Relaxed structures from a DFT study of the aqueous cleavage of the Si-Cl bond of Si(OH)3-Cl by acid hydrolysis with H3O⁺; 3 further explicit waters

They can include metastable forms and fragments. Learned potentials proposed many of the starting structures.

The reactants' complex (1 Cl, 12 H, 7 O and 1 Si atoms, charge +1, singlet), relaxed in B3LYP-D4 in a continuum of water:
21
pbc="F F F"
O -1.274 0.282 1.734
Si 0.182 -0.409 1.995
O 0.284 -1.776 1.154
O 1.314 0.713 1.621
Cl 0.362 -0.921 3.986
O 0.985 -1.799 -1.449
O -2.477 0.27 -0.768
O -0.274 0.44 -2.039
O 1.071 2.175 -0.743
H -1.524 1.091 2.208
H 0.556 -1.785 0.198
H 2.25 0.549 1.82
H 0.67 -2.588 -1.922
H -1.188 0.35 -1.565
H 1.945 -1.772 -1.6
H -2.168 0.222 0.165
H -2.959 -0.558 -0.927
H 0.256 1.174 -1.539
H 0.22 -0.425 -1.884
H 0.585 3.001 -0.59
H 1.183 1.765 0.144

The products' complex (1 Cl, 12 H, 7 O and 1 Si atoms, charge +1, singlet), relaxed in B3LYP-D4 in a continuum of water:
21
pbc="F F F"
O 0.533 2.585 -2.539
Si 0.437 1.298 -1.56
O 1.04 1.616 -0.049
O -1.1 0.764 -1.278
Cl 1.411 -2.516 -0.567
O -1.449 -1.606 -0.172
O 1.228 -0.405 1.627
O -1.232 -0.916 2.338
O 1.233 0.111 -2.315
H 0.164 3.442 -2.276
H 1.832 2.174 0.032
H -1.756 1.377 -0.904
H -1.474 -1.393 0.822
H -1.418 -0.71 -0.643
H -0.546 -2.032 -0.341
H 1.169 0.434 1.06
H 0.3 -0.571 2.008
H -1.768 -0.149 2.606
H 1.401 -1.16 0.977
H 1.364 -0.749 -1.851
H -1.371 -1.594 3.023

An intermediate (1 Cl, 12 H, 7 O and 1 Si atoms, charge +1, singlet), relaxed in B3LYP-D4 in a continuum of water:
21
pbc="F F F"
O -2.123 1.066 -1.224
Si -1.742 0.073 0.033
O -2.054 0.456 1.605
O -0.837 -1.302 -0.285
Cl -3.705 -1.122 -0.176
O 1.632 0.83 -1.781
O 1.653 0.069 1.929
O 1.726 -1.335 -0.29
O -0.174 1.044 0.207
H -2.95 0.859 -1.684
H -2.861 0.072 1.976
H -1.334 -2.117 -0.453
H 1.883 -0.589 -0.95
H 1.332 0.737 -2.701
H 2.364 1.469 -1.804
H 2.393 0.64 2.194
H 1.36 -0.379 2.74
H 1.888 -0.911 0.612
H 0.705 -1.446 -0.311
H 0.428 0.785 0.959
H 0.414 1.1 -0.597
